Relaxed structures from a DFT study of an O vacancy near the interface of SiO2 on Si3N4

They can include metastable forms and reference structures, such as a clean host or a free molecule. Learned potentials proposed many of the starting structures, and made any amorphous part.

A periodic cell (H22N162O149Si194, charge -1, net moment 1 μB), relaxed in HSE06:
527
Lattice="11.3 11.3 0 -11.3 11.3 0 0.0291 0.0511 25.4063" pbc="T T T"
O -5.001 10.144 0.137
O 6.301 10.149 0.144
Si -4.437 8.623 0.242
Si 6.863 8.627 0.24
Si -8.088 9.732 0.301
Si 3.214 9.733 0.313
O -0.806 10.588 0.334
O 10.49 10.59 0.331
O -2.313 5.916 0.379
N 1.789 6.476 0.353
N -0.583 7.872 0.443
O -2.294 17.203 0.36
N 1.791 17.778 0.352
N -0.584 19.173 0.434
Si -1.673 2.255 0.696
Si -1.667 13.556 0.702
O 4.999 5.926 0.795
N -7.109 8.373 0.809
N 4.191 8.372 0.816
O 4.981 17.231 0.811
O -0.218 2.944 0.934
N 1.676 9.271 0.886
N 1.675 20.57 0.876
O -0.22 14.254 0.958
Si 1.156 2.026 1.06
N -7.524 11.147 1.083
N 3.778 11.148 1.096
Si 1.15 13.33 1.067
Si -5.171 16.101 1.083
Si 6.113 16.109 1.105
N -2.999 3.103 1.306
Si 3.479 3.839 1.329
Si -5.793 10.912 1.281
Si 5.51 10.915 1.29
N -3.001 14.399 1.297
Si 3.474 15.137 1.337
Si -1.295 6.622 1.417
Si -1.293 17.92 1.407
N -5.031 12.338 1.619
N 6.267 12.343 1.63
O 2.553 2.553 1.688
O 2.553 13.847 1.685
N -6.211 14.818 1.725
N 5.082 14.82 1.742
N -4.677 7.966 1.829
N 6.627 7.967 1.827
N -2.036 12.177 1.835
N 9.261 12.177 1.838
Si -0.679 11.132 1.89
Si 10.618 11.134 1.887
N -0.101 5.514 2.01
Si 1.521 6.139 1.973
N -0.099 16.814 2.005
Si 1.52 17.44 1.973
Si -3.526 12.9 2.08
Si 7.775 12.905 2.087
N 0.676 0.888 2.216
N 0.678 12.186 2.219
N 2.714 4.971 2.339
N 2.707 16.268 2.344
N -4.196 5.289 2.445
Si -6.271 8.419 2.372
Si 5.034 8.42 2.375
N -4.188 16.586 2.43
Si 1.304 9.198 2.58
Si 1.303 20.498 2.573
Si -5.782 13.459 2.719
Si 5.517 13.46 2.733
Si -3.267 3.901 2.814
N -6.099 10.059 2.797
N 5.207 10.059 2.804
Si -3.266 15.196 2.807
N -2.152 7.116 2.903
H -1.027 9.059 2.95
N -0.317 9.777 2.861
Si -7.548 11.024 2.877
Si 3.758 11.022 2.89
Si -3.905 18.227 2.95
N -2.15 18.412 2.895
H -1.029 20.359 2.941
N -0.318 21.076 2.854
Si -3.907 6.931 2.958
N 1.472 7.548 3.082
N 1.472 18.849 3.08
N -4.227 13.848 3.413
N 7.073 13.853 3.422
Si -0.322 4.623 3.464
H 3.625 6.892 3.472
N -8.919 10.188 3.507
N 2.385 10.186 3.516
Si -0.322 15.92 3.457
H 3.622 18.188 3.466
N -6.996 12.569 3.62
N 4.307 12.567 3.64
N 0.873 3.428 3.742
N -1.811 3.853 3.748
N -6.898 7.487 3.685
N 4.406 7.49 3.688
N 0.872 14.725 3.744
N -1.811 15.149 3.74
Si 0.707 1.696 3.827
Si 2.378 4.241 3.847
Si 0.708 12.993 3.832
Si 2.375 15.54 3.853
H -1.567 1.89 4.109
H -1.571 13.169 4.112
N -0.836 1.286 4.448
Si -1.648 6.719 4.536
N -0.832 12.575 4.452
Si -1.645 18.021 4.53
N -0.141 6 4.647
N -4.48 7.388 4.581
N 6.827 7.381 4.574
N -0.141 17.298 4.642
N 2.414 5.668 4.728
Si 1.345 6.921 4.727
N 2.411 16.966 4.734
Si 1.341 18.219 4.725
N -9.339 12.442 4.895
N 1.959 12.44 4.905
N 3.43 3.525 4.989
N 3.424 14.823 4.997
N -2.872 5.56 5.107
Si -9.411 10.718 5.095
Si 1.897 10.715 5.104
Si -7.775 13.16 5.092
Si 3.522 13.16 5.111
N -2.859 16.858 5.113
Si -6.063 7.204 5.157
Si 5.246 7.207 5.156
H -3.871 13.756 5.202
H 7.421 13.762 5.211
Si -2.274 4.031 5.466
Si -2.266 15.323 5.459
N 0.333 10.402 5.679
N 0.323 21.719 5.671
N -2.036 7.774 5.849
Si -1.008 11.598 5.783
Si 10.283 11.616 5.784
N -2.036 19.087 5.838
Si -3.52 6.853 5.921
Si -3.512 18.154 5.917
Si 3.312 4.991 5.954
N 4.873 5.665 6.011
N -3.222 14.005 5.957
N 8.067 14.015 5.968
Si 3.304 16.287 5.963
N 4.865 16.96 6.016
N 1.864 7.7 6.21
N -8.234 10.136 6.231
N 3.081 10.143 6.237
N 1.852 18.994 6.212
N -2.371 10.67 6.268
N 8.921 10.689 6.279
H -0.471 5.031 6.382
H -5.747 10.649 6.413
H 5.56 10.673 6.426
H -0.456 16.308 6.38
N -6.245 8.269 6.55
N 5.072 8.276 6.548
N -1.143 4.33 6.669
N -7.105 12.819 6.653
N 4.178 12.833 6.686
N -1.126 15.602 6.66
Si -7.953 8.519 6.796
Si 3.364 8.523 6.792
Si -2.004 9.077 6.898
Si -2.003 20.39 6.89
Si -7.018 11.12 6.956
Si 4.287 11.13 6.974
N -0.569 0.856 7.32
N -0.561 12.14 7.32
N 2.287 5.176 7.361
N -4.304 6.552 7.392
Si 0.357 10.626 7.386
N 2.277 16.464 7.372
Si -5.5 16.571 7.423
Si 5.789 16.569 7.429
N -4.294 17.859 7.389
Si 0.354 21.946 7.379
Si -3.822 13.782 7.546
Si 7.473 13.791 7.559
N -5.225 14.843 7.627
Si 1.841 6.795 7.742
N -3.612 9.156 7.725
N 7.704 9.166 7.741
Si -3.32 10.889 7.733
N 6.064 14.843 7.651
Si 1.826 18.088 7.741
Si -4.981 8.132 7.845
Si 6.336 8.14 7.848
Si 7.991 10.902 7.762
N -4.499 12.162 7.892
N 6.8 12.173 7.92
N -0.539 20.587 7.945
N -0.541 9.273 7.958
Si -6.611 13.838 8.048
N -9.668 11.515 8.134
N 1.638 11.494 8.143
Si 4.678 13.846 8.09
Si -1.043 15.084 8.249
N 0.588 3.164 8.256
Si -1.044 3.803 8.253
N 3.179 7.695 8.319
N 0.589 14.446 8.276
N 3.161 18.985 8.322
Si 0.535 1.501 8.414
Si 0.54 12.781 8.416
N -2.37 2.723 8.514
N -2.366 14.001 8.51
Si 1.966 4.063 8.611
Si 1.957 15.36 8.634
N -7.087 10.838 8.681
N 4.223 10.843 8.7
N 4.916 5.546 8.839
N -8.031 14.373 8.819
N 4.899 16.838 8.844
N 0.597 6.945 8.941
N 3.267 14.385 8.883
N 0.58 18.253 8.936
N -2.422 11.152 9.169
N 8.882 11.18 9.201
Si -5.634 11.66 9.21
Si 5.67 11.673 9.239
Si 0.242 8.593 9.311
Si 0.246 19.911 9.296
Si 4.317 7.023 9.432
Si -8.707 10.979 9.426
Si 2.6 10.957 9.434
Si 4.294 18.311 9.436
N -5.688 8.141 9.45
N 5.634 8.156 9.457
N -1.067 4.863 9.599
Si -1.881 12.739 9.582
Si 9.418 12.774 9.598
N -1.077 16.155 9.585
H -6.027 16.28 9.599
H 5.269 16.28 9.603
N -6.195 13.154 9.659
N 5.096 13.16 9.708
N 1.695 9.539 9.867
N 1.695 20.855 9.855
N -0.202 1.286 9.975
N -0.2 12.543 9.972
N 1.732 4.827 10.145
H -1.921 16.123 10.137
H -1.893 4.803 10.175
Si 0.269 5.733 10.208
N 1.706 16.132 10.162
Si 0.244 17.044 10.199
N -4.831 10.637 10.271
N 6.481 10.661 10.301
Si -7.719 13.604 10.362
Si 3.567 13.594 10.418
N -8.88 12.313 10.646
Si -3.244 11.154 10.661
Si 8.064 11.203 10.697
N 2.419 12.283 10.665
Si -5.434 9.131 10.83
Si 5.889 9.146 10.843
N -0.381 8.658 10.908
N -0.392 19.995 10.883
N 3.882 6.505 11.014
N -2.838 12.843 10.986
N 8.463 12.896 10.999
N 3.859 17.79 11.028
H -2.499 18.359 11.03
H -2.483 7.016 11.079
Si 2.964 5.023 11.321
Si 0.659 0.899 11.388
Si 0.673 12.132 11.371
Si 2.923 16.322 11.352
Si 1.192 9.186 11.471
Si 1.174 20.534 11.458
N -7.544 14.805 11.602
N 3.667 14.775 11.712
N -0.101 6.234 11.847
Si -1.306 7.513 11.802
N -0.137 17.562 11.827
Si -1.325 18.855 11.76
O -4.249 8.711 11.89
O 7.077 8.76 11.915
N -6.83 9.168 11.891
N 4.493 9.17 11.908
N -2.574 10.698 12.194
N 8.73 10.78 12.244
Si -7.544 7.641 12.306
Si 3.788 7.63 12.31
N -10.345 10.702 12.259
N 0.978 10.653 12.275
N 2.062 7.996 12.4
N 2.033 19.323 12.383
Si -2.171 12.401 12.478
Si 9.121 12.498 12.515
N -0.48 1.651 12.618
N -0.481 12.854 12.592
O 2.279 5.399 12.754
O -5.595 16.071 12.84
O 2.222 16.724 12.774
Si 1.192 6.582 12.938
O 5.593 16.045 12.949
Si 1.146 17.929 12.922
Si -3.849 9.896 12.975
Si 7.466 9.948 13.003
N -5.19 11.018 12.996
N 6.108 11.063 13.03
Si -6.633 14.809 13.112
Si -6.687 10.242 13.291
Si 4.636 10.233 13.313
O -5.67 13.543 13.299
Si 4.531 14.83 13.258
N -1.677 19.487 13.31
N -1.681 8.125 13.36
O -8.034 11.122 13.49
O 3.281 11.103 13.525
H -1.109 20.305 13.504
H -1.08 8.907 13.598
O 5.423 13.54 13.579
N 4.683 7.042 13.734
N -6.668 7.062 13.747
O -3.164 12.828 13.699
O 8.056 12.947 13.684
Si 1.722 10.714 13.804
Si -9.602 10.778 13.794
Si -5.311 5.978 13.921
O -3.869 6.761 13.878
Si -4.732 12.411 13.886
Si -5.253 17.258 13.877
O -3.815 18.068 13.884
Si 6.526 12.447 13.955
Si 0.136 13.152 14.137
Si 0.182 1.966 14.174
O 1.311 3.091 14.241
O 1.207 14.35 14.19
O -7.52 14.848 14.444
O 0.87 6.853 14.511
Si -2.91 7.928 14.544
O 0.81 18.201 14.494
Si -2.866 19.253 14.518
N -3.739 9.439 14.632
O 0.94 11.835 14.63
O -10.406 11.872 14.614
O 3.604 15.016 14.619
O 1.492 20.741 14.649
O 1.526 9.393 14.677
N 7.593 9.452 14.65
N 4.876 9.53 14.886
N -6.463 9.554 14.876
O -1.002 2.257 15.219
Si -6.824 7.938 15.232
Si 4.545 7.9 15.229
O -1.019 13.452 15.202
O -5.127 5.204 15.339
O -5.071 16.45 15.281
O -4.935 11.847 15.409
Si 2.251 14.569 15.423
Si 1.493 19.347 15.439
Si 2.452 3.319 15.48
Si 1.554 7.986 15.464
O 6.392 11.829 15.464
Si -5.027 10.207 15.6
Si 6.301 10.189 15.625
O 3.08 7.62 15.825
O 3.007 18.947 15.804
O -2.299 7.761 16.016
O -2.157 19.065 15.953
O -8.756 13.036 16.183
O 5.667 7.383 16.305
O 2.419 13.16 16.261
O -5.759 7.419 16.354
O 1.537 15.653 16.447
Si -5.069 5.994 16.746
Si -4.941 17.248 16.676
Si -1.042 2.031 16.821
Si -1.05 13.283 16.8
O -0.772 17.094 16.831
O -1.022 5.737 16.889
O 0.834 8.213 16.881
O 0.792 19.554 16.869
O 8.779 12.768 17.145
O 0.128 1.005 17.235
O -5.148 9.996 17.214
O 6.164 9.956 17.233
O -2.541 12.857 17.17
Si -1.981 18.087 17.225
Si -2.128 6.787 17.304
Si -9.566 12.196 17.321
O 0.084 12.252 17.28
O -3.448 17.383 17.297
Si 0.136 4.665 17.424
Si 1.688 12.173 17.381
Si 0.226 15.958 17.395
O -3.638 6.182 17.458
O -9.332 10.559 17.496
O 1.959 10.554 17.484
O -0.708 14.662 17.528
O -0.87 3.36 17.674
O -5.79 16.416 17.723
O 5.359 16.385 17.716
Si 1.208 9.229 18.098
Si 1.209 20.554 18.094
O -6.579 14.082 18.373
O 4.666 14.061 18.398
Si 7.984 13.079 18.504
O 7.254 14.533 18.511
Si -5.462 10.781 18.605
Si 5.845 10.763 18.609
Si -3.317 13.091 18.558
O -4.001 14.556 18.619
O -1.729 7.546 18.697
O -0.217 9.683 18.724
O -4.45 12.001 18.707
O 6.837 11.997 18.696
O 2.259 12.836 18.747
O -9.03 12.875 18.702
Si -5.484 15.211 18.733
Si 5.786 15.19 18.704
O -1.639 18.8 18.654
O -0.213 20.991 18.744
O 4.381 11.435 18.761
O -6.91 11.47 18.771
O 0.612 16.375 18.893
O 0.32 5.18 18.994
Si 3.823 12.906 19.146
Si -7.479 12.955 19.108
O 2.076 8.397 19.209
O 2.08 19.677 19.182
Si -1.326 20.134 19.544
Si -1.341 8.862 19.553
O -2.248 12.791 19.724
O 9.012 12.816 19.718
O -2.727 9.643 19.806
O 8.555 9.558 19.778
O -5.259 9.838 19.918
O 6.036 9.827 19.924
O 5.759 15.924 20.142
O 3.827 6.586 20.213
O -5.573 15.938 20.167
O 3.842 17.862 20.21
Si 0.652 5.004 20.531
Si 2.483 7.469 20.493
Si 0.747 16.255 20.494
Si 2.503 18.761 20.467
O -7.417 13.44 20.649
O 1.77 3.835 20.708
O 3.911 13.368 20.692
O 1.843 15.092 20.733
Si 7.364 9.831 20.853
Si -3.941 9.858 20.864
O 1.322 17.722 20.921
O 1.311 6.445 20.977
Si 4.815 5.615 21.072
O -0.701 8.762 21.057
Si 4.855 16.9 21.057
O -0.707 20.036 21.056
Si 8.949 12.289 21.238
Si -2.348 12.29 21.256
O -0.641 15.837 21.28
O -0.681 4.576 21.411
Si 3.07 3.263 21.471
O -3.66 11.339 21.52
O 7.656 11.309 21.498
Si 3.141 14.525 21.51
O -1.08 11.37 21.643
O 10.222 11.356 21.598
O 2.867 8.47 21.727
O 2.863 19.749 21.714
O 3.946 4.551 21.935
O 4.015 15.821 21.936
O -5.5 6.517 21.972
O 5.773 6.516 21.991
O -4.044 8.709 22.008
O 7.251 8.697 22.006
O -2.345 13.712 22.04
Si -0.473 9.962 22.147
O 8.944 13.686 22.062
Si -0.476 21.257 22.128
O 1.102 10.272 22.386
O 1.103 21.557 22.365
Si -1.291 3.535 22.512
Si -1.259 14.852 22.453
O -8.682 13.77 22.783
O 2.667 13.769 22.833
Si -4.492 7.394 22.869
Si 6.792 7.393 22.871
Si -9.126 9.202 22.956
Si 2.176 9.214 22.97
O -0.016 13.988 22.998
O -0.053 2.664 23.059
O -3.219 6.474 23.29
O -3.225 17.782 23.278
O -1.178 9.457 23.508
O -1.175 20.766 23.499
Si 1.389 2.936 23.685
Si 1.403 14.245 23.683
O -1.97 15.635 23.685
O -2.02 4.286 23.754
O 1.436 4.612 23.774
O 1.268 8.155 23.804
O 1.448 15.922 23.757
O 1.269 19.443 23.794
O 3.665 6.546 24.018
O 3.673 17.84 24.015
O -8.094 9.824 24.057
O 3.209 9.835 24.07
N -5.192 7.779 24.392
N 6.103 7.787 24.393
Si -2.972 16.663 24.433
Si -2.991 5.361 24.46
Si 2.529 5.502 24.587
Si 2.535 16.805 24.59
H -1.754 13.127 24.734
H 9.517 13.106 24.74
O 1.526 1.885 24.915
O 1.491 13.194 24.915
O -4.403 4.773 25.044
O -4.377 16.062 25.023
Si -6.598 7.165 25.139
Si 4.698 7.166 25.138
Si -1.346 9.268 25.096
Si -1.347 20.573 25.087
O 3.355 4.243 25.19
O 3.347 15.539 25.196
Si 1.071 7.995 25.392
O -2.864 8.887 25.366
O 8.436 8.886 25.354
Si 1.07 19.294 25.384
